Relaxed point defects in Cu2In2TeS3 (C2)

Each is one defect in a periodic cell, named by the atoms that it adds and removes. Nearby atoms may have rearranged, and its site needn't be the most stable one. Unless it was free, the lattice is the bulk crystal's, which may come from another functional.

One interstitial O atom (Cu12In12OS18Te6), loosely relaxed in HSE06:
49
Lattice="-3.8781 8.573 -5.0951 3.8781 8.573 5.0951 5.021 0 -10.1847" pbc="T T T"
Cu 1.926 8.52 -13.198
S 2.745 6.918 -11.738
S 2.49 12.745 -11.532
Te 5.004 4.376 -10.137
Te 4.777 9.936 -10.078
O 0.404 6.952 -9.927
In 2.562 8.122 -9.553
In 3.099 2.51 -9.478
In 3.037 14.099 -9.511
S 1.039 9.946 -8.77
Cu 5.737 5.735 -8.06
Cu 5.637 11.395 -8.103
Cu -0.783 8.789 -7.815
S 3.698 6.859 -7.684
S 3.831 1.106 -7.583
S 3.691 12.633 -7.607
Cu 1.752 5.645 -7.234
Cu 1.75 11.41 -7.137
S -0.032 7.028 -6.451
S 6.326 9.866 -6.463
S 0.013 12.785 -6.408
In 4.93 13.857 -5.891
In 4.472 2.677 -5.763
In 4.439 8.333 -5.842
Te 2.461 4.391 -5.075
Te 2.499 10.083 -5.065
Te 2.42 16.116 -4.885
In 0.501 2.615 -4.379
In 0.514 8.327 -4.392
In 0.617 14.058 -4.346
S 5.048 7.048 -3.766
S -1.313 9.883 -3.692
S 5.095 12.597 -3.738
Cu 3.307 5.711 -2.988
Cu 3.269 11.331 -2.935
S 1.344 6.883 -2.559
S 1.288 12.545 -2.506
S 1.106 1.286 -2.385
Cu -0.507 5.565 -2.209
Cu 5.689 8.523 -2.079
Cu -0.693 11.384 -1.987
S 3.836 9.795 -1.282
In 1.997 14.055 -0.671
In 2.03 2.705 -0.583
In 1.855 8.362 -0.629
Te 0.011 15.812 -0.025
S 2.559 6.994 1.348
S 2.473 12.673 1.347
Cu 3.055 8.536 2.992

One interstitial O atom (Cu12In12OS18Te6, charge -1, atomic moments summing to 0.9 μB), loosely relaxed in HSE06:
49
Lattice="-3.8781 8.573 -5.0951 3.8781 8.573 5.0951 5.021 0 -10.1847" pbc="T T T"
Cu 1.83 8.59 -13.257
S 2.553 7.035 -11.742
S 2.516 12.717 -11.465
Te 4.996 4.359 -10.154
Te 4.943 15.823 -10.239
Te 4.89 10.01 -10.099
In 3.03 2.58 -9.505
In 2.846 8.199 -9.495
In 3.022 14.045 -9.387
O 1.36 6.855 -8.895
S 1.136 10.02 -8.826
Cu -0.302 8.273 -8.256
Cu 5.822 5.638 -8.023
Cu 5.618 11.413 -8.037
S 3.745 1.157 -7.61
S 3.947 6.869 -7.552
S 3.789 12.703 -7.473
Cu 1.84 5.766 -7.45
Cu 1.816 11.534 -7.215
S 6.372 9.856 -6.453
S -0.079 12.725 -6.489
S -0.111 6.952 -6.315
In 4.469 2.678 -5.781
In 4.516 8.351 -5.715
In 4.603 14.278 -5.543
Te 2.423 4.447 -5.229
Te 2.345 15.825 -5.158
Te 2.436 10.045 -5.146
In 0.467 2.638 -4.447
In 0.449 8.336 -4.353
In 0.463 14.024 -4.426
S -1.391 9.917 -3.756
S 5.005 7.007 -3.687
S 4.961 12.507 -3.719
Cu 3.181 5.692 -3.04
Cu 3.093 11.33 -3.005
S 1.266 1.172 -2.631
S 1.239 6.867 -2.522
S 1.19 12.576 -2.536
Cu -0.721 5.644 -2.132
Cu 5.585 8.624 -2.133
Cu -0.739 11.357 -2.036
S 3.754 9.854 -1.357
In 1.936 2.609 -0.749
In 1.893 8.336 -0.633
In 1.886 14.023 -0.633
S 2.5 6.993 1.37
S 2.457 12.668 1.375
Cu 3.181 8.598 2.919

One interstitial O atom (Cu12In12OS18Te6, charge -2), loosely relaxed in HSE06:
49
Lattice="-3.8781 8.573 -5.0951 3.8781 8.573 5.0951 5.021 0 -10.1847" pbc="T T T"
Cu 1.835 8.582 -13.255
S 2.6 7.019 -11.764
S 2.505 12.719 -11.47
Te 5.008 4.352 -10.16
Te 4.931 15.792 -10.223
Te 4.881 10.007 -10.091
In 3.005 2.588 -9.498
In 2.829 8.179 -9.488
In 3.002 14.035 -9.387
O 1.245 6.98 -8.977
S 1.161 10.059 -8.804
Cu -0.337 8.285 -8.262
Cu 5.804 5.646 -8.024
Cu 5.627 11.408 -8.025
S 3.754 1.165 -7.609
S 3.927 6.858 -7.58
S 3.805 12.728 -7.469
Cu 1.771 5.76 -7.39
Cu 1.829 11.563 -7.192
S 6.404 9.843 -6.453
S -0.084 12.715 -6.463
S -0.133 6.963 -6.318
In 4.444 2.686 -5.75
In 4.526 8.333 -5.775
In 4.623 14.318 -5.523
Te 2.402 4.442 -5.207
Te 2.303 15.823 -5.208
Te 2.448 10.028 -5.141
In 0.519 2.606 -4.417
In 0.445 8.324 -4.364
In 0.463 14.029 -4.415
S 4.963 12.517 -3.755
S 4.994 7.014 -3.715
S -1.379 9.918 -3.736
Cu 3.195 5.65 -3.042
Cu 3.105 11.341 -3.019
S 1.314 1.115 -2.612
S 1.264 6.876 -2.523
S 1.194 12.582 -2.525
Cu -0.68 5.626 -2.16
Cu 5.575 8.644 -2.172
Cu -0.743 11.374 -2.025
S 3.755 9.869 -1.35
In 1.941 2.584 -0.738
In 1.901 8.344 -0.632
In 1.908 14.016 -0.611
S 2.501 6.997 1.37
S 2.478 12.63 1.379
Cu 3.201 8.588 2.928
